Relaxed surfaces of Sc4SiN3 (P63/mmc)

Miller indices refer to the conventional cell with roughly a = 3.2 Å, c = 23.8 Å. A slab's termination, or an adsorbate's site, needn't be the most stable one. Unless it was free, the lattice is the bulk crystal's, which may come from another functional.

A (10-10) slab (24 N, 32 Sc and 8 Si atoms), relaxed in RPBE with the first 48 atoms held:
64
Lattice="3.2313 0 0 0 24.0502 0 0 0 30.7573" pbc="T T F"
N 0 0 11.181
N 0 12.025 11.181
Sc 0 15.858 11.181
Sc 0 20.217 11.181
Sc 1.616 1.276 12.114
Sc 1.616 10.749 12.114
N 1.616 14.694 12.114
N 1.616 21.381 12.114
N 0 2.669 13.047
N 0 9.356 13.047
Sc 0 13.302 13.047
Si 0 18.038 13.047
Sc 0 22.774 13.047
N 1.616 0 13.979
Sc 1.616 3.833 13.979
Sc 1.616 8.192 13.979
N 1.616 12.025 13.979
Sc 1.616 15.858 13.979
Sc 1.616 20.217 13.979
Sc 0 1.276 14.912
Si 0 6.013 14.912
Sc 0 10.749 14.912
N 0 14.694 14.912
N 0 21.381 14.912
N 1.616 2.669 15.845
N 1.616 9.356 15.845
Sc 1.616 13.302 15.845
Si 1.616 18.038 15.845
Sc 1.616 22.774 15.845
N 0 0 16.778
Sc 0 3.833 16.778
Sc 0 8.192 16.778
N 0 12.025 16.778
Sc 0 15.858 16.778
Sc 0 20.217 16.778
Sc 1.616 1.276 17.711
Si 1.616 6.013 17.711
Sc 1.616 10.749 17.711
N 1.616 14.694 17.711
N 1.616 21.381 17.711
N 0 2.669 18.643
N 0 9.356 18.643
Sc 0 13.302 18.643
Sc 0 22.774 18.643
N 1.616 0 19.576
Sc 1.616 3.833 19.576
Sc 1.616 8.192 19.576
N 1.616 12.025 19.576
Si 0 18.038 8.019
Sc 1.616 15.767 8.47
Sc 1.616 20.308 8.47
N 0 14.625 9.324
N 0 21.45 9.324
Si 1.616 18.038 10.171
Sc 1.616 13.306 10.358
Sc 1.616 22.769 10.358
Sc 0 1.281 20.4
Sc 0 10.744 20.4
Si 0 6.013 20.586
N 1.616 2.6 21.434
N 1.616 9.425 21.434
Sc 0 3.742 22.287
Sc 0 8.283 22.287
Si 1.616 6.013 22.739

A (10-10) slab (24 N, 32 Sc and 8 Si atoms), relaxed in RPBE with the first 32 atoms held:
64
Lattice="3.2313 0 0 0 24.0502 0 0 0 30.7573" pbc="T T F"
Si 0 18.038 6.769
Sc 1.616 15.767 7.22
Sc 1.616 20.308 7.22
N 0 14.625 8.074
N 0 21.45 8.074
Si 1.616 18.038 8.921
Sc 1.616 13.306 9.108
Sc 1.616 22.769 9.108
N 0 0 9.931
N 0 12.025 9.931
Sc 0 15.858 9.931
Sc 0 20.217 9.931
Sc 1.616 1.276 10.864
Sc 1.616 10.749 10.864
N 1.616 14.694 10.864
N 1.616 21.381 10.864
N 0 2.669 11.797
N 0 9.356 11.797
Sc 0 13.302 11.797
Si 0 18.038 11.797
Sc 0 22.774 11.797
N 1.616 0 12.729
Sc 1.616 3.833 12.729
Sc 1.616 8.192 12.729
N 1.616 12.025 12.729
Sc 1.616 15.858 12.729
Sc 1.616 20.217 12.729
Sc 0 1.276 13.662
Si 0 6.013 13.662
Sc 0 10.749 13.662
N 0 14.694 13.662
N 0 21.381 13.662
N 1.616 2.685 14.593
N 1.616 9.341 14.593
Sc 1.616 13.31 14.578
Si 1.616 18.038 14.607
Sc 1.616 22.765 14.578
N 0 0.007 15.522
Sc 0 3.858 15.516
Sc 0 8.167 15.516
N 0 12.019 15.522
Sc 0 15.81 15.596
Sc 0 20.265 15.596
Sc 1.616 1.312 16.419
Sc 1.616 10.713 16.419
N 1.616 14.641 16.431
N 1.616 21.434 16.431
Si 1.616 6.013 16.503
Sc 0 13.248 17.31
Sc 0 22.828 17.31
N 0 2.669 17.398
N 0 9.356 17.398
N 1.616 0.03 18.271
Sc 1.616 3.887 18.327
Sc 1.616 8.138 18.327
N 1.616 11.995 18.271
Sc 0 1.294 19.114
Sc 0 10.731 19.114
Si 0 6.013 19.381
N 1.616 2.612 20.176
N 1.616 9.413 20.176
Sc 0 3.731 21.039
Sc 0 8.295 21.039
Si 1.616 6.013 21.501

A (10-10) slab with O added as an adsorbate (48 N, 1 O, 64 Sc and 16 Si atoms), relaxed in RPBE with the first 64 atoms held:
129
Lattice="6.4625 0 0 0 24.0502 0 0 0 30.7573" pbc="T T F"
Si 0 18.038 6.769
Si 3.231 18.038 6.769
Sc 1.616 15.767 7.22
Sc 4.847 15.767 7.22
Sc 1.616 20.308 7.22
Sc 4.847 20.308 7.22
N 0 14.625 8.074
N 3.231 14.625 8.074
N 0 21.45 8.074
N 3.231 21.45 8.074
Si 1.616 18.038 8.921
Si 4.847 18.038 8.921
Sc 1.616 13.306 9.108
Sc 4.847 13.306 9.108
Sc 1.616 22.769 9.108
Sc 4.847 22.769 9.108
N 0 0 9.931
N 3.231 0 9.931
N 0 12.025 9.931
N 3.231 12.025 9.931
Sc 0 15.858 9.931
Sc 3.231 15.858 9.931
Sc 0 20.217 9.931
Sc 3.231 20.217 9.931
Sc 1.616 1.276 10.864
Sc 4.847 1.276 10.864
Sc 1.616 10.749 10.864
Sc 4.847 10.749 10.864
N 1.616 14.694 10.864
N 4.847 14.694 10.864
N 1.616 21.381 10.864
N 4.847 21.381 10.864
N 0 2.669 11.797
N 3.231 2.669 11.797
N 0 9.356 11.797
N 3.231 9.356 11.797
Sc 0 13.302 11.797
Sc 3.231 13.302 11.797
Si 0 18.038 11.797
Si 3.231 18.038 11.797
Sc 0 22.774 11.797
Sc 3.231 22.774 11.797
N 1.616 0 12.729
N 4.847 0 12.729
Sc 1.616 3.833 12.729
Sc 4.847 3.833 12.729
Sc 1.616 8.192 12.729
Sc 4.847 8.192 12.729
N 1.616 12.025 12.729
N 4.847 12.025 12.729
Sc 1.616 15.858 12.729
Sc 4.847 15.858 12.729
Sc 1.616 20.217 12.729
Sc 4.847 20.217 12.729
Sc 0 1.276 13.662
Sc 3.231 1.276 13.662
Si 0 6.013 13.662
Si 3.231 6.013 13.662
Sc 0 10.749 13.662
Sc 3.231 10.749 13.662
N 0 14.694 13.662
N 3.231 14.694 13.662
N 0 21.381 13.662
N 3.231 21.381 13.662
N 1.616 2.662 14.583
N 4.847 2.666 14.578
N 1.616 9.362 14.583
N 4.847 9.359 14.58
Sc 1.616 13.31 14.578
Sc 4.847 13.307 14.58
Si 1.616 18.038 14.63
Si 4.847 18.038 14.625
Sc 1.616 22.766 14.579
Sc 4.847 22.768 14.581
N 0.001 0.007 15.524
N 3.23 0.007 15.524
Sc 3.254 3.826 15.504
Sc 6.44 3.826 15.504
Sc 3.253 8.198 15.507
Sc 6.441 8.198 15.507
N 0.001 12.02 15.524
N 3.23 12.02 15.524
Sc 0 15.808 15.599
Sc 3.231 15.808 15.599
Sc 0 20.269 15.6
Sc 3.231 20.269 15.6
Si 1.616 6.012 15.849
Sc 1.616 1.304 16.41
Sc 4.847 1.31 16.426
Sc 1.616 10.719 16.411
Sc 4.847 10.713 16.427
N 1.616 14.638 16.436
N 4.847 14.638 16.437
N 1.616 21.437 16.435
N 4.847 21.437 16.436
Si 4.847 6.01 16.608
Sc 0.001 13.247 17.311
Sc 3.231 13.247 17.311
Sc 0.001 22.832 17.313
Sc 3.23 22.832 17.313
N 3.244 2.694 17.395
N 6.449 2.694 17.395
N 3.239 9.338 17.396
N 6.455 9.338 17.396
N 1.616 0.036 18.273
N 4.847 0.04 18.262
Sc 1.616 3.893 18.253
Sc 1.616 8.134 18.263
N 1.616 11.989 18.275
N 4.847 11.987 18.267
Sc 4.847 3.935 18.377
Sc 4.847 8.07 18.373
Sc 3.237 1.314 19.108
Sc 6.457 1.314 19.108
Sc 3.234 10.72 19.103
Sc 6.459 10.72 19.103
Si 0.205 6.013 19.429
Si 3.026 6.013 19.429
N 1.616 2.646 20.083
N 1.616 9.384 20.139
N 4.847 2.588 20.222
N 4.847 9.444 20.211
Sc 3.233 8.317 21.036
Sc 6.46 8.317 21.036
Sc 0.05 3.726 21.064
Sc 3.181 3.726 21.064
Si 4.847 6.03 21.227
Si 1.616 6.147 21.661
O 1.616 4.563 22.319

A (10-10) slab (48 N, 64 Sc and 16 Si atoms), relaxed in RPBE with the first 64 atoms held:
128
Lattice="6.4625 0 0 0 24.0502 0 0 0 30.7573" pbc="T T F"
Si 0 18.038 6.769
Si 3.231 18.038 6.769
Sc 1.616 15.767 7.22
Sc 4.847 15.767 7.22
Sc 1.616 20.308 7.22
Sc 4.847 20.308 7.22
N 0 14.625 8.074
N 3.231 14.625 8.074
N 0 21.45 8.074
N 3.231 21.45 8.074
Si 1.616 18.038 8.921
Si 4.847 18.038 8.921
Sc 1.616 13.306 9.108
Sc 4.847 13.306 9.108
Sc 1.616 22.769 9.108
Sc 4.847 22.769 9.108
N 0 0 9.931
N 3.231 0 9.931
N 0 12.025 9.931
N 3.231 12.025 9.931
Sc 0 15.858 9.931
Sc 3.231 15.858 9.931
Sc 0 20.217 9.931
Sc 3.231 20.217 9.931
Sc 1.616 1.276 10.864
Sc 4.847 1.276 10.864
Sc 1.616 10.749 10.864
Sc 4.847 10.749 10.864
N 1.616 14.694 10.864
N 4.847 14.694 10.864
N 1.616 21.381 10.864
N 4.847 21.381 10.864
N 0 2.669 11.797
N 3.231 2.669 11.797
N 0 9.356 11.797
N 3.231 9.356 11.797
Sc 0 13.302 11.797
Sc 3.231 13.302 11.797
Si 0 18.038 11.797
Si 3.231 18.038 11.797
Sc 0 22.774 11.797
Sc 3.231 22.774 11.797
N 1.616 0 12.729
N 4.847 0 12.729
Sc 1.616 3.833 12.729
Sc 4.847 3.833 12.729
Sc 1.616 8.192 12.729
Sc 4.847 8.192 12.729
N 1.616 12.025 12.729
N 4.847 12.025 12.729
Sc 1.616 15.858 12.729
Sc 4.847 15.858 12.729
Sc 1.616 20.217 12.729
Sc 4.847 20.217 12.729
Sc 0 1.276 13.662
Sc 3.231 1.276 13.662
Si 0 6.013 13.662
Si 3.231 6.013 13.662
Sc 0 10.749 13.662
Sc 3.231 10.749 13.662
N 0 14.694 13.662
N 3.231 14.694 13.662
N 0 21.381 13.662
N 3.231 21.381 13.662
N 1.616 2.665 14.584
N 4.847 2.667 14.581
N 1.616 9.36 14.583
N 4.847 9.358 14.581
Sc 1.616 13.31 14.579
Sc 4.847 13.309 14.58
Si 1.616 18.038 14.629
Si 4.847 18.038 14.626
Sc 1.616 22.765 14.579
Sc 4.847 22.767 14.58
N 0 0.006 15.524
N 3.231 0.006 15.524
Sc 3.251 3.829 15.505
Sc 6.443 3.829 15.505
Sc 3.251 8.196 15.505
Sc 6.443 8.196 15.505
N 0 12.019 15.524
N 3.231 12.019 15.524
Sc 0 15.808 15.599
Sc 3.231 15.808 15.599
Sc 0 20.267 15.599
Sc 3.231 20.267 15.599
Si 1.616 6.012 15.938
Sc 1.616 1.308 16.412
Sc 4.847 1.307 16.423
Sc 1.616 10.717 16.412
Sc 4.847 10.717 16.423
N 1.616 14.637 16.437
N 4.847 14.637 16.437
N 1.616 21.438 16.437
N 4.847 21.438 16.437
Si 4.847 6.012 16.61
Sc 0.001 13.246 17.311
Sc 3.231 13.246 17.311
Sc 0.001 22.829 17.311
Sc 3.231 22.829 17.311
N 3.236 2.685 17.395
N 6.458 2.685 17.395
N 3.236 9.339 17.394
N 6.458 9.339 17.394
N 1.616 0.038 18.274
N 4.847 0.04 18.27
Sc 1.616 3.907 18.268
Sc 1.616 8.118 18.267
N 1.616 11.987 18.274
N 4.847 11.985 18.27
Sc 4.847 3.924 18.355
Sc 4.847 8.1 18.354
Sc 0 1.309 19.105
Sc 3.231 1.309 19.105
Sc 0 10.716 19.105
Sc 3.231 10.716 19.105
Si 0.147 6.012 19.421
Si 3.084 6.012 19.421
N 1.616 2.639 20.144
N 1.616 9.385 20.143
N 4.847 2.612 20.191
N 4.847 9.412 20.19
Sc 0.011 3.729 21.04
Sc 3.221 3.729 21.04
Sc 0.011 8.294 21.04
Sc 3.221 8.294 21.04
Si 4.847 6.012 21.315
Si 1.616 6.012 21.642

A (10-10) slab with O added as an adsorbate (36 N, 1 O, 48 Sc and 12 Si atoms), relaxed in RPBE with the first 80 atoms held:
97
Lattice="6.4625 0 0 0 24.0502 0 0 0 27.959" pbc="T T F"
Si 0 18.038 6.749
Si 3.231 18.038 6.749
Sc 1.616 15.747 7.199
Sc 4.847 15.747 7.199
Sc 1.616 20.329 7.199
Sc 4.847 20.329 7.199
N 0 14.63 8.068
N 3.231 14.63 8.068
N 0 21.446 8.068
N 3.231 21.446 8.068
Si 1.616 18.038 8.792
Si 4.847 18.038 8.792
Sc 1.616 13.303 9.112
Sc 4.847 13.303 9.112
Sc 1.616 22.772 9.112
Sc 4.847 22.772 9.112
N 0 0 9.931
N 3.231 0 9.931
N 0 12.025 9.931
N 3.231 12.025 9.931
Sc 0 15.858 9.931
Sc 3.231 15.858 9.931
Sc 0 20.217 9.931
Sc 3.231 20.217 9.931
Sc 1.616 1.276 10.864
Sc 4.847 1.276 10.864
Sc 1.616 10.749 10.864
Sc 4.847 10.749 10.864
N 1.616 14.694 10.864
N 4.847 14.694 10.864
N 1.616 21.381 10.864
N 4.847 21.381 10.864
N 0 2.669 11.797
N 3.231 2.669 11.797
N 0 9.356 11.797
N 3.231 9.356 11.797
Sc 0 13.302 11.797
Sc 3.231 13.302 11.797
Si 0 18.038 11.797
Si 3.231 18.038 11.797
Sc 0 22.774 11.797
Sc 3.231 22.774 11.797
N 1.616 0 12.729
N 4.847 0 12.729
Sc 1.616 3.833 12.729
Sc 4.847 3.833 12.729
Sc 1.616 8.192 12.729
Sc 4.847 8.192 12.729
N 1.616 12.025 12.729
N 4.847 12.025 12.729
Sc 1.616 15.858 12.729
Sc 4.847 15.858 12.729
Sc 1.616 20.217 12.729
Sc 4.847 20.217 12.729
Sc 0 1.276 13.662
Sc 3.231 1.276 13.662
Si 0 6.013 13.662
Si 3.231 6.013 13.662
Sc 0 10.749 13.662
Sc 3.231 10.749 13.662
N 0 14.694 13.662
N 3.231 14.694 13.662
N 0 21.381 13.662
N 3.231 21.381 13.662
N 1.616 2.669 14.595
N 4.847 2.669 14.595
N 1.616 9.356 14.595
N 4.847 9.356 14.595
Sc 1.616 13.302 14.595
Sc 4.847 13.302 14.595
Sc 1.616 22.774 14.595
Sc 4.847 22.774 14.595
N 0 0 15.528
N 3.231 0 15.528
Sc 0 3.833 15.528
Sc 3.231 3.833 15.528
Sc 0 8.192 15.528
Sc 3.231 8.192 15.528
N 0 12.025 15.528
N 3.231 12.025 15.528
Sc 1.616 10.751 16.347
Sc 4.846 10.751 16.347
Sc 1.62 1.282 16.353
Sc 4.843 1.282 16.353
Si 1.49 6.011 16.687
Si 4.972 6.012 16.686
N 0 2.601 17.339
N 3.231 2.59 17.407
N 0 9.427 17.393
N 3.231 9.444 17.403
Sc 1.572 3.722 18.289
Sc 4.892 3.722 18.289
Sc 1.625 8.32 18.254
Sc 4.838 8.321 18.254
Si 3.232 6.03 18.581
Si -0.001 6.138 18.785
O 0.002 4.584 19.512

A (10-10) slab with O added as an adsorbate (36 N, 1 O, 48 Sc and 12 Si atoms), relaxed in RPBE with the first 80 atoms held:
97
Lattice="6.4625 0 0 0 24.0502 0 0 0 27.959" pbc="T T F"
Si 0 18.038 6.749
Si 3.231 18.038 6.749
Sc 1.616 15.747 7.199
Sc 4.847 15.747 7.199
Sc 1.616 20.329 7.199
Sc 4.847 20.329 7.199
N 0 14.63 8.068
N 3.231 14.63 8.068
N 0 21.446 8.068
N 3.231 21.446 8.068
Si 1.616 18.038 8.792
Si 4.847 18.038 8.792
Sc 1.616 13.303 9.112
Sc 4.847 13.303 9.112
Sc 1.616 22.772 9.112
Sc 4.847 22.772 9.112
N 0 0 9.931
N 3.231 0 9.931
N 0 12.025 9.931
N 3.231 12.025 9.931
Sc 0 15.858 9.931
Sc 3.231 15.858 9.931
Sc 0 20.217 9.931
Sc 3.231 20.217 9.931
Sc 1.616 1.276 10.864
Sc 4.847 1.276 10.864
Sc 1.616 10.749 10.864
Sc 4.847 10.749 10.864
N 1.616 14.694 10.864
N 4.847 14.694 10.864
N 1.616 21.381 10.864
N 4.847 21.381 10.864
N 0 2.669 11.797
N 3.231 2.669 11.797
N 0 9.356 11.797
N 3.231 9.356 11.797
Sc 0 13.302 11.797
Sc 3.231 13.302 11.797
Si 0 18.038 11.797
Si 3.231 18.038 11.797
Sc 0 22.774 11.797
Sc 3.231 22.774 11.797
N 1.616 0 12.729
N 4.847 0 12.729
Sc 1.616 3.833 12.729
Sc 4.847 3.833 12.729
Sc 1.616 8.192 12.729
Sc 4.847 8.192 12.729
N 1.616 12.025 12.729
N 4.847 12.025 12.729
Sc 1.616 15.858 12.729
Sc 4.847 15.858 12.729
Sc 1.616 20.217 12.729
Sc 4.847 20.217 12.729
Sc 0 1.276 13.662
Sc 3.231 1.276 13.662
Si 0 6.013 13.662
Si 3.231 6.013 13.662
Sc 0 10.749 13.662
Sc 3.231 10.749 13.662
N 0 14.694 13.662
N 3.231 14.694 13.662
N 0 21.381 13.662
N 3.231 21.381 13.662
N 1.616 2.669 14.595
N 4.847 2.669 14.595
N 1.616 9.356 14.595
N 4.847 9.356 14.595
Sc 1.616 13.302 14.595
Sc 4.847 13.302 14.595
Sc 1.616 22.774 14.595
Sc 4.847 22.774 14.595
N 0 0 15.528
N 3.231 0 15.528
Sc 0 3.833 15.528
Sc 3.231 3.833 15.528
Sc 0 8.192 15.528
Sc 3.231 8.192 15.528
N 0 12.025 15.528
N 3.231 12.025 15.528
Sc 1.615 1.282 16.359
Sc 4.848 1.282 16.358
Sc 1.629 10.723 16.389
Sc 4.833 10.723 16.389
Si 1.755 6.022 16.643
Si 4.709 6.021 16.638
N 0 9.44 17.184
N 0 2.595 17.366
N 3.231 2.59 17.372
N 3.232 9.502 17.369
Sc 1.623 3.753 18.233
Sc 4.839 3.752 18.231
Si 6.461 5.969 18.392
Sc 1.447 8.443 18.534
Sc 5.018 8.443 18.533
Si 3.233 6.034 18.726
O 0.001 8.825 19.782
